Relaxed structures from a DFT study of the Ga vacancy at the threading mixed (a+c) dislocation in GaN (P63mc)

They can include metastable forms and reference structures, such as a clean host or a free molecule. Learned potentials proposed many of the starting structures, and made any amorphous part.

The defect in the dipole's cell (Ga335N336, charge -3), relaxed in r2SCAN:
671
Lattice="19.2073 -19.3712 2.4399 18.9034 19.3712 -3.2153 0 0 10.3674" pbc="T T T"
N 16.96 11.99 -1.874
N 24.869 9.23 -1.841
N 23.345 11.993 -1.769
N 15.479 14.841 -1.831
N 21.73 9.212 -1.739
N 20.177 11.981 -1.747
N 18.726 14.766 -1.669
Ga 13.679 10.156 -1.58
N 21.919 14.759 -1.636
N 20.614 17.533 -1.453
N 17.439 17.574 -1.473
Ga 28.067 7.479 -1.398
Ga 16.898 10.109 -1.279
Ga 26.463 10.173 -1.323
Ga 15.338 12.943 -1.335
Ga 24.942 12.919 -1.164
Ga 18.568 7.343 -1.11
Ga 24.948 7.422 -1.127
Ga 20.126 10.127 -1.128
Ga 23.316 10.156 -1.141
Ga 18.573 12.894 -1.132
Ga 21.777 12.904 -1.079
Ga 17.144 4.549 -0.958
Ga 26.711 4.713 -1.005
Ga 21.789 7.384 -1.036
Ga 17.146 15.7 -1.021
Ga 20.4 4.61 -0.853
Ga 23.582 4.645 -0.868
Ga 20.351 15.67 -0.949
Ga 35.295 0.976 -0.683
Ga 32.139 1.308 -0.704
Ga 28.62 2.117 -0.718
Ga 19.063 18.454 -0.745
Ga 19.176 1.819 -0.557
Ga 22.34 1.864 -0.573
Ga 25.495 1.914 -0.624
Ga 30.324 -0.546 -0.518
Ga 16.012 1.73 -0.531
N 32.314 4.6 -0.459
Ga 21.079 -0.928 -0.254
Ga 24.24 -0.89 -0.285
Ga 27.379 -0.81 -0.314
Ga 34.036 3.797 -0.332
N 7.016 4.642 -0.324
Ga 17.902 -0.994 -0.196
N 10.255 4.588 -0.182
Ga 12.855 0.573 -0.122
N 8.823 7.402 -0.107
Ga 26.216 -3.637 0.03
Ga 3.535 0.919 0.018
Ga 6.705 0.915 0.01
Ga 9.862 0.851 0.001
N 31.306 -4.4 0.095
N 10.503 10.214 0.066
Ga 29.486 -3.572 0.224
Ga 5.393 3.695 0.223
N 13.512 4.497 0.223
N 12.081 7.357 0.161
Ga 16.795 -3.788 0.336
Ga 8.596 3.671 0.283
Ga 7.18 6.469 0.412
N 13.725 10.174 0.393
Ga 11.846 3.605 0.47
N 29.578 4.804 0.53
N 28.015 7.47 0.548
Ga 10.405 6.42 0.58
N 15.342 7.268 0.568
N 26.423 10.186 0.623
N 15.38 12.963 0.634
Ga 31.274 -6.297 0.702
N 12.208 -4.752 0.739
N 16.928 10.114 0.688
Ga 15.394 -6.574 0.836
N 24.93 7.415 0.82
Ga 12.068 9.211 0.826
N 20.134 10.129 0.83
N 23.299 10.164 0.81
N 18.579 12.911 0.829
N 24.901 12.946 0.785
N 10.643 -7.417 0.908
N 26.672 4.681 0.948
Ga 13.642 6.286 0.938
N 18.593 7.323 0.855
N 21.797 7.371 0.92
N 21.758 12.924 0.876
N 17.134 15.725 0.94
N 33.478 -1.652 0.964
Ga 31.174 3.966 0.95
N 17.226 4.49 1.009
Ga 13.696 12.044 1.049
N 20.323 15.7 1.008
N 20.438 4.579 1.107
N 23.589 4.621 1.086
Ga 29.631 6.603 1.06
Ga 28.036 9.28 1.127
Ga 13.85 -4.026 1.199
Ga 33.122 -3.535 1.222
N 32.167 1.376 1.246
N 28.646 2.048 1.24
Ga 15.278 9.154 1.169
N 19.033 18.491 1.209
N 7.554 -7.38 1.265
Ga 12.28 -6.564 1.348
N 9.224 -4.654 1.278
N 35.306 1.047 1.276
N 25.519 1.875 1.332
Ga 16.934 11.971 1.342
N 30.295 -0.571 1.411
N 16.069 1.585 1.432
N 19.213 1.768 1.403
N 22.371 1.829 1.384
Ga 16.97 6.386 1.436
Ga 26.538 6.53 1.419
Ga 18.521 9.192 1.419
Ga 24.9 9.248 1.397
Ga 15.448 14.795 1.38
Ga 10.696 -9.221 1.532
N 6.155 -4.606 1.502
Ga 21.735 9.222 1.491
Ga 20.161 11.972 1.478
Ga 23.347 11.991 1.464
N 11.194 -1.972 1.565
N 27.388 -0.853 1.636
N 34.076 3.934 1.649
Ga 20.221 6.447 1.596
Ga 23.409 6.478 1.587
Ga 18.698 14.741 1.551
Ga 21.899 14.744 1.593
N 4.878 -1.834 1.745
N 8.041 -1.847 1.674
N 14.764 -1.372 1.73
N 21.105 -0.971 1.703
N 24.263 -0.927 1.67
Ga 35.128 -0.838 1.703
Ga 28.288 3.889 1.654
Ga 9.167 -6.491 1.802
N 17.93 -1.078 1.765
Ga 32.123 -0.566 1.842
N 12.844 0.579 1.81
Ga 15.776 3.451 1.759
Ga 18.894 3.648 1.816
Ga 22.063 3.697 1.833
Ga 25.203 3.738 1.77
Ga 17.417 17.537 1.751
Ga 20.586 17.512 1.774
Ga 10.832 -3.809 1.857
N 19.881 -3.758 2.04
N 23.037 -3.715 1.96
N 26.241 -3.676 1.992
N 3.559 0.94 1.974
N 6.725 0.938 1.964
N 9.873 0.88 1.952
Ga 27.17 1.029 2.037
Ga 30.306 1.374 2.033
Ga 33.783 2.081 2.036
N 19.843 -14.724 2.134
N 23.017 -14.727 2.082
Ga 7.761 -3.702 2.138
Ga 20.843 0.906 2.133
Ga 23.999 0.947 2.1
N 21.593 -11.982 2.23
N 24.79 -11.97 2.216
N 23.247 -9.227 2.239
N 21.615 -6.49 2.186
N 24.806 -6.462 2.164
N 29.505 -3.584 2.17
Ga 17.716 0.804 2.175
N 5.421 3.716 2.181
N 8.628 3.697 2.245
N 16.704 -14.655 2.278
N 20.071 -9.248 2.334
N 26.464 -9.2 2.294
N 28.044 -6.407 2.308
N 16.773 -3.88 2.274
Ga 4.623 -3.691 2.251
Ga 14.665 0.582 2.295
N 18.431 -11.97 2.372
N 18.465 -6.538 2.373
Ga 22.735 -1.844 2.415
Ga 25.897 -1.795 2.404
Ga 29.05 -1.698 2.351
Ga 12.871 -1.374 2.413
Ga 9.691 -0.994 2.374
Ga 6.503 -0.928 2.433
N 11.887 3.592 2.425
N 7.202 6.488 2.373
Ga 19.568 -18.448 2.479
Ga 19.576 -1.892 2.475
Ga 3.327 -0.924 2.465
N 10.44 6.439 2.548
N 16.913 -9.258 2.595
Ga 16.399 -2.032 2.563
Ga 21.419 -15.684 2.675
N 15.264 -11.957 2.685
N 31.34 -6.302 2.681
Ga 21.496 -4.627 2.701
Ga 24.671 -4.588 2.672
Ga 11.546 1.714 2.678
Ga 2.006 1.847 2.691
Ga 5.18 1.85 2.677
Ga 8.361 1.821 2.688
Ga 18.258 -15.671 2.755
Ga 23.186 -12.911 2.813
Ga 23.229 -7.376 2.833
N 15.334 -6.553 2.774
Ga 27.924 -4.509 2.789
N 31.189 3.68 2.755
N 12.109 9.211 2.798
Ga 20.017 -12.923 2.886
Ga 21.674 -10.158 2.908
Ga 24.854 -10.13 2.883
Ga 20.078 -7.414 2.941
Ga 26.433 -7.334 2.885
Ga 18.389 -4.683 2.871
Ga 7.056 4.613 2.899
Ga 32.719 4.777 2.903
N 13.736 6.331 2.912
Ga 28.069 -10.114 3.002
N 13.77 -9.224 3
N 13.729 -3.778 3.022
Ga 10.315 4.538 3.039
N 29.604 6.451 3.001
N 13.721 12.062 3.023
Ga 16.881 -12.891 3.091
Ga 18.527 -10.17 3.082
Ga 29.673 -7.275 3.115
Ga 8.832 7.378 3.11
N 15.319 9.168 3.143
N 27.995 9.224 3.067
N 12.162 -11.889 3.216
Ga 16.957 -7.444 3.227
N 33.118 -3.532 3.177
N 12.211 -6.514 3.287
Ga 15.317 -4.718 3.343
Ga 31.363 -4.434 3.334
N 24.877 9.227 3.343
Ga 10.482 10.193 3.279
N 16.962 11.988 3.31
Ga 15.382 -10.161 3.403
N 17.009 6.368 3.404
N 26.499 6.483 3.36
Ga 12.075 7.302 3.375
N 18.544 9.189 3.382
N 21.735 9.211 3.446
N 20.179 11.979 3.436
N 23.347 11.99 3.414
N 15.482 14.835 3.352
Ga 13.752 -12.872 3.503
N 10.634 -9.192 3.472
Ga 13.735 4.435 3.531
N 23.386 6.446 3.539
N 18.728 14.762 3.514
N 21.92 14.758 3.548
N 28.29 3.817 3.597
N 20.22 6.424 3.554
Ga 13.68 10.155 3.603
Ga 13.836 -7.438 3.674
N 9.106 -6.453 3.745
N 35.106 -0.81 3.652
N 15.625 3.495 3.669
N 25.172 3.691 3.721
N 20.615 17.533 3.731
N 17.446 17.564 3.71
N 10.735 -3.728 3.793
N 32.102 -0.539 3.776
N 18.845 3.617 3.772
N 22.026 3.657 3.788
Ga 15.303 7.276 3.779
Ga 28.116 7.419 3.775
Ga 15.34 12.939 3.849
Ga 12.266 -10.108 3.873
Ga 30.013 4.652 3.945
Ga 16.9 10.107 3.905
Ga 26.48 10.154 3.861
Ga 12.351 -4.715 3.985
N 27.107 0.974 3.994
N 30.237 1.271 3.959
N 33.8 2.114 3.984
Ga 23.322 10.154 4.043
Ga 24.947 12.912 4.019
Ga 10.713 -7.406 4.15
N 7.696 -3.657 4.084
N 17.658 0.782 4.122
N 20.794 0.86 4.086
N 23.944 0.898 4.055
Ga 18.571 7.343 4.074
Ga 21.796 7.384 4.148
Ga 24.965 7.419 4.059
Ga 20.129 10.126 4.056
Ga 18.575 12.891 4.052
Ga 21.78 12.902 4.105
N 4.576 -3.656 4.203
Ga 33.463 -1.718 4.18
N 14.639 0.564 4.227
Ga 17.15 4.549 4.227
Ga 26.725 4.724 4.195
Ga 17.149 15.693 4.162
Ga 20.352 15.669 4.234
N 28.972 -1.797 4.305
N 12.824 -1.305 4.349
N 9.633 -0.95 4.333
Ga 20.404 4.61 4.332
Ga 23.591 4.646 4.319
N 19.592 -18.419 4.437
N 19.529 -1.938 4.428
N 22.689 -1.891 4.369
N 25.851 -1.85 4.359
N 3.283 -0.887 4.42
N 6.447 -0.887 4.389
Ga 19.064 18.453 4.438
Ga 7.585 -7.382 4.508
Ga 9.256 -4.679 4.521
N 16.401 -2.101 4.513
Ga 35.283 0.994 4.49
Ga 32.126 1.363 4.53
Ga 28.611 2.083 4.474
N 21.45 -15.662 4.629
N 24.643 -4.622 4.632
N 11.48 1.779 4.637
Ga 19.177 1.82 4.626
N 1.966 1.884 4.645
N 5.136 1.886 4.633
N 8.314 1.862 4.646
Ga 22.341 1.865 4.611
Ga 25.497 1.912 4.558
N 18.301 -15.636 4.704
N 21.45 -4.662 4.653
Ga 6.151 -4.621 4.738
Ga 30.345 -0.572 4.651
Ga 16.014 1.729 4.652
N 20.029 -12.899 4.836
N 23.202 -12.894 4.767
N 24.861 -10.125 4.841
N 23.212 -7.388 4.788
N 26.435 -7.349 4.848
N 18.32 -4.729 4.815
N 27.909 -4.562 4.758
Ga 11.149 -2.051 4.797
N 32.633 4.955 4.8
N 21.667 -10.15 4.859
N 20.041 -7.423 4.888
Ga 8.016 -1.877 4.901
Ga 21.082 -0.925 4.93
Ga 24.243 -0.889 4.899
Ga 27.385 -0.813 4.874
Ga 34.135 3.82 4.932
N 7.02 4.642 4.86
N 16.893 -12.835 5.029
N 18.507 -10.15 5.025
N 28.092 -10.111 4.968
Ga 4.853 -1.854 4.973
Ga 14.741 -1.266 4.969
Ga 17.904 -0.993 4.987
N 10.259 4.588 5.003
N 29.707 -7.289 5.088
Ga 12.856 0.572 5.062
N 8.825 7.402 5.077
Ga 18.045 -17.495 5.182
N 16.901 -7.45 5.168
Ga 23.018 -3.678 5.188
Ga 26.218 -3.638 5.213
Ga 3.536 0.918 5.202
Ga 6.706 0.914 5.193
Ga 9.864 0.85 5.185
N 10.504 10.213 5.25
Ga 23.061 -14.755 5.31
N 15.352 -10.12 5.338
N 15.207 -4.796 5.28
N 31.309 -4.401 5.281
Ga 19.871 -3.706 5.272
N 12.083 7.356 5.345
Ga 19.905 -14.755 5.367
Ga 24.812 -11.982 5.442
Ga 21.621 -6.462 5.418
Ga 24.796 -6.436 5.391
Ga 29.487 -3.574 5.409
Ga 5.399 3.694 5.408
N 13.519 4.495 5.411
Ga 16.805 -14.691 5.504
N 13.751 -12.8 5.453
Ga 21.632 -11.993 5.462
Ga 23.261 -9.219 5.468
Ga 26.46 -9.199 5.516
Ga 28.016 -6.39 5.527
Ga 16.797 -3.785 5.518
Ga 8.6 3.67 5.467
Ga 18.501 -11.982 5.614
Ga 20.107 -9.236 5.571
N 13.765 -7.458 5.613
Ga 18.495 -6.499 5.611
Ga 7.183 6.468 5.596
N 13.726 10.173 5.577
Ga 11.85 3.605 5.654
N 28.06 7.437 5.709
N 12.202 -10.114 5.811
Ga 16.977 -9.25 5.83
Ga 10.406 6.419 5.764
N 15.344 7.268 5.752
N 26.436 10.173 5.805
N 15.381 12.961 5.817
Ga 15.389 -11.938 5.904
Ga 31.275 -6.3 5.887
N 12.207 -4.753 5.922
N 30.042 4.687 5.929
N 16.931 10.113 5.872
Ga 15.398 -6.57 6.019
N 18.599 7.322 6.039
N 24.958 7.405 6.007
Ga 12.069 9.211 6.01
N 20.138 10.127 6.014
N 23.307 10.159 5.993
N 18.581 12.909 6.013
N 24.905 12.941 5.968
N 10.646 -7.424 6.089
N 33.483 -1.666 6.142
N 26.756 4.678 6.131
Ga 13.645 6.287 6.121
N 21.809 7.369 6.103
N 21.761 12.921 6.059
N 17.134 15.72 6.124
Ga 13.844 -9.251 6.247
N 17.233 4.492 6.194
Ga 29.701 6.546 6.174
Ga 13.696 12.044 6.233
N 20.323 15.698 6.191
N 20.451 4.579 6.292
N 23.624 4.618 6.272
Ga 28.053 9.254 6.297
Ga 13.849 -4.028 6.378
Ga 33.121 -3.545 6.4
N 35.307 1.021 6.448
N 28.648 1.998 6.409
Ga 15.28 9.154 6.353
N 19.03 18.49 6.392
Ga 12.278 -11.906 6.462
N 7.561 -7.393 6.451
Ga 12.279 -6.564 6.531
N 9.225 -4.658 6.461
N 32.154 1.344 6.483
N 25.527 1.874 6.514
Ga 16.935 11.97 6.526
N 30.304 -0.631 6.583
N 16.07 1.587 6.615
N 19.216 1.77 6.586
N 22.375 1.831 6.567
Ga 16.974 6.387 6.62
Ga 26.581 6.523 6.605
Ga 18.524 9.191 6.603
Ga 24.91 9.242 6.579
Ga 23.35 11.987 6.647
Ga 15.447 14.792 6.564
Ga 10.705 -9.227 6.718
N 6.158 -4.611 6.687
N 11.195 -1.973 6.748
Ga 28.438 3.871 6.732
Ga 21.74 9.22 6.675
Ga 20.163 11.97 6.662
Ga 18.699 14.739 6.736
N 27.391 -0.855 6.826
N 34.038 3.836 6.832
Ga 20.229 6.447 6.779
Ga 23.426 6.476 6.768
Ga 21.9 14.743 6.776
N 4.879 -1.835 6.929
N 8.042 -1.849 6.858
N 14.767 -1.367 6.914
N 17.933 -1.074 6.948
N 21.108 -0.967 6.887
N 24.265 -0.924 6.853
Ga 35.132 -0.855 6.882
Ga 15.783 3.452 6.939
Ga 25.259 3.742 6.949
Ga 17.416 17.531 6.935
Ga 9.17 -6.495 6.985
Ga 10.832 -3.81 7.041
Ga 32.13 -0.593 7.03
N 12.844 0.579 6.994
Ga 18.902 3.65 7
Ga 22.083 3.7 7.015
Ga 32.172 4.645 6.984
Ga 20.585 17.511 6.958
N 18.012 -17.454 7.136
N 23.039 -3.712 7.144
N 6.725 0.938 7.148
N 9.873 0.881 7.136
Ga 30.275 1.282 7.149
N 19.887 -3.75 7.222
N 26.242 -3.678 7.175
N 3.558 0.941 7.158
Ga 27.168 1.034 7.233
Ga 33.786 2.023 7.235
N 19.871 -14.72 7.317
N 23.027 -14.727 7.265
N 24.808 -6.461 7.348
Ga 7.763 -3.704 7.321
Ga 20.846 0.91 7.317
Ga 24.003 0.953 7.283
N 16.781 -14.635 7.446
N 21.605 -11.979 7.414
N 24.795 -11.97 7.4
N 23.252 -9.225 7.422
N 21.62 -6.486 7.37
Ga 4.625 -3.694 7.435
N 29.504 -3.598 7.358
Ga 17.718 0.807 7.359
N 5.416 3.717 7.365
N 8.627 3.697 7.429
N 20.083 -9.239 7.518
N 26.465 -9.201 7.478
N 28.044 -6.412 7.491
N 16.777 -3.872 7.456
Ga 29.045 -1.718 7.542
Ga 14.665 0.583 7.478
N 18.462 -11.955 7.558
N 18.478 -6.52 7.553
Ga 22.737 -1.84 7.598
Ga 25.897 -1.796 7.585
Ga 12.874 -1.377 7.597
Ga 9.692 -0.995 7.557
Ga 3.327 -0.925 7.649
Ga 6.503 -0.928 7.617
N 11.889 3.593 7.609
N 7.199 6.488 7.557
Ga 19.567 -18.448 7.663
Ga 16.402 -2.025 7.746
Ga 19.579 -1.887 7.658
N 10.439 6.439 7.732
N 15.373 -11.83 7.836
N 16.945 -9.214 7.772
Ga 18.293 -15.667 7.95
Ga 21.434 -15.686 7.862
N 31.34 -6.305 7.864
Ga 21.498 -4.624 7.885
Ga 24.671 -4.588 7.856
Ga 11.546 1.714 7.861
Ga 2.002 1.846 7.875
Ga 5.179 1.85 7.861
Ga 8.36 1.821 7.872
Ga 23.193 -12.911 7.997
Ga 23.231 -7.375 8.017
N 15.341 -6.537 7.958
Ga 27.92 -4.517 7.974
N 12.108 9.212 7.982
Ga 20.033 -12.92 8.073
Ga 21.679 -10.156 8.092
Ga 24.857 -10.131 8.067
Ga 20.083 -7.407 8.125
Ga 26.433 -7.336 8.069
Ga 18.394 -4.671 8.055
Ga 7.053 4.613 8.083
N 13.735 6.332 8.095
N 29.519 6.574 8.12
Ga 28.071 -10.114 8.186
N 13.785 -9.199 8.188
N 13.727 -3.768 8.201
Ga 10.315 4.538 8.223
N 27.972 9.257 8.242
N 13.72 12.064 8.206
Ga 16.907 -12.875 8.27
Ga 18.537 -10.157 8.264
Ga 29.673 -7.277 8.299
Ga 8.83 7.378 8.294
N 15.318 9.169 8.327
N 12.184 -11.811 8.387
Ga 16.971 -7.414 8.413
N 33.116 -3.539 8.358
N 12.209 -6.503 8.47
Ga 15.319 -4.703 8.525
Ga 31.359 -4.437 8.516
Ga 10.481 10.193 8.463
Ga 15.424 -10.089 8.605
N 17.007 6.369 8.587
N 26.486 6.486 8.552
Ga 12.074 7.303 8.559
N 18.542 9.19 8.565
Ga 13.857 -12.657 8.666
N 10.632 -9.172 8.657
N 28.227 3.773 8.661
N 31.487 4.176 8.721
Ga 13.727 4.436 8.713
N 20.216 6.424 8.737
N 23.376 6.445 8.719
N 35.101 -0.822 8.835
N 15.617 3.498 8.846
Ga 13.839 -7.416 8.857
N 9.102 -6.446 8.928
N 25.158 3.687 8.899
N 10.733 -3.724 8.977
N 32.078 -0.574 8.963
N 18.84 3.616 8.954
N 22.02 3.655 8.969
Ga 29.743 4.866 8.984
Ga 15.301 7.277 8.962
Ga 12.266 -10.065 9.075
N 30.243 1.306 9.096
Ga 12.352 -4.706 9.169
N 23.944 0.898 9.238
N 27.115 0.984 9.191
N 33.811 2.062 9.171
Ga 10.708 -7.392 9.336
N 7.694 -3.655 9.267
N 17.656 0.782 9.305
N 20.793 0.858 9.27
N 4.577 -3.658 9.386
Ga 33.459 -1.73 9.369
N 14.638 0.564 9.411
N 25.848 -1.85 9.54
N 28.971 -1.79 9.494
N 12.823 -1.304 9.533
N 9.631 -0.949 9.516
N 19.589 -18.419 9.62
N 19.527 -1.941 9.613
N 22.687 -1.893 9.553
N 3.282 -0.887 9.604
N 6.445 -0.886 9.573
Ga 7.589 -7.39 9.688
Ga 9.254 -4.675 9.706
N 16.399 -2.103 9.697
N 21.436 -15.661 9.817
N 21.447 -4.665 9.837
N 24.642 -4.622 9.816
N 11.478 1.78 9.821
N 1.964 1.884 9.829
N 5.135 1.886 9.816
N 8.313 1.863 9.829
N 18.261 -15.635 9.903
Ga 6.152 -4.624 9.921
N 27.907 -4.561 9.942
N 20.016 -12.904 10.024
N 23.196 -12.894 9.952
N 21.662 -10.153 10.044
N 24.858 -10.126 10.025
N 23.209 -7.39 9.972
N 26.433 -7.349 10.032
N 18.316 -4.735 10.001
Ga 11.147 -2.049 9.981
N 20.036 -7.429 10.073
Ga 8.014 -1.875 10.085
N 16.86 -12.862 10.215
N 18.496 -10.162 10.21
N 28.09 -10.111 10.152
Ga 4.853 -1.854 10.156
Ga 14.739 -1.266 10.153
N 29.706 -7.288 10.272
Ga 18.035 -17.501 10.362
N 16.894 -7.464 10.356
Ga 23.015 -3.68 10.371
Ga 23.052 -14.755 10.495
N 15.342 -10.162 10.548
N 15.203 -4.798 10.463
Ga 19.868 -3.711 10.457
Ga 19.878 -14.76 10.551
N 13.696 -12.823 10.608
Ga 21.622 -11.997 10.647
Ga 24.808 -11.983 10.626
Ga 21.616 -6.465 10.602
Ga 24.794 -6.437 10.574
Ga 16.715 -14.71 10.702
Ga 23.257 -9.221 10.652
Ga 26.458 -9.199 10.7
Ga 28.015 -6.389 10.711
Ga 18.473 -11.998 10.793
Ga 20.097 -9.244 10.754
N 13.762 -7.462 10.796
Ga 18.489 -6.508 10.798
N 12.192 -10.112 11.013
Ga 16.964 -9.272 11.022
Ga 15.329 -12.014 11.104
Ga 13.839 -9.258 11.429
Ga 12.273 -11.926 11.626
N 18.009 -17.462 12.318
